Relaxed surfaces of TePdO4 (Cmmm)

Miller indices refer to the conventional cell with roughly a = 6.4 Å, b = 7.1 Å, c = 3.2 Å. A slab's termination, or an adsorbate's site, needn't be the most stable one. Unless it was free, the lattice is the bulk crystal's, which may come from another functional.

A (010) slab (20 O, 5 Pd and 5 Te atoms), relaxed in r2SCAN:
30
Lattice="3.346 0 0 0 6.5394 0 0 0 29.9951" pbc="T T F"
O 1.673 0 7.169
O 0 1.984 8.201
Pd 1.673 3.27 8.212
O 0 4.556 8.201
Te 0 0 8.29
O 1.673 0 9.657
O 1.673 3.27 10.526
Pd 1.673 0 11.668
O 0 1.281 11.681
Te 0 3.27 11.705
O 0 5.258 11.681
O 1.673 3.27 13.007
O 1.673 0 13.716
Te 0 0 14.998
O 0 1.997 14.998
Pd 1.673 3.27 14.998
O 0 4.542 14.998
O 1.673 0 16.279
O 1.673 3.27 16.988
Pd 1.673 0 18.327
O 0 1.281 18.314
Te 0 3.27 18.291
O 0 5.258 18.314
O 1.673 3.27 19.469
O 1.673 0 20.338
Te 0 0 21.705
O 0 1.984 21.794
Pd 1.673 3.27 21.783
O 0 4.556 21.794
O 1.673 0 22.826
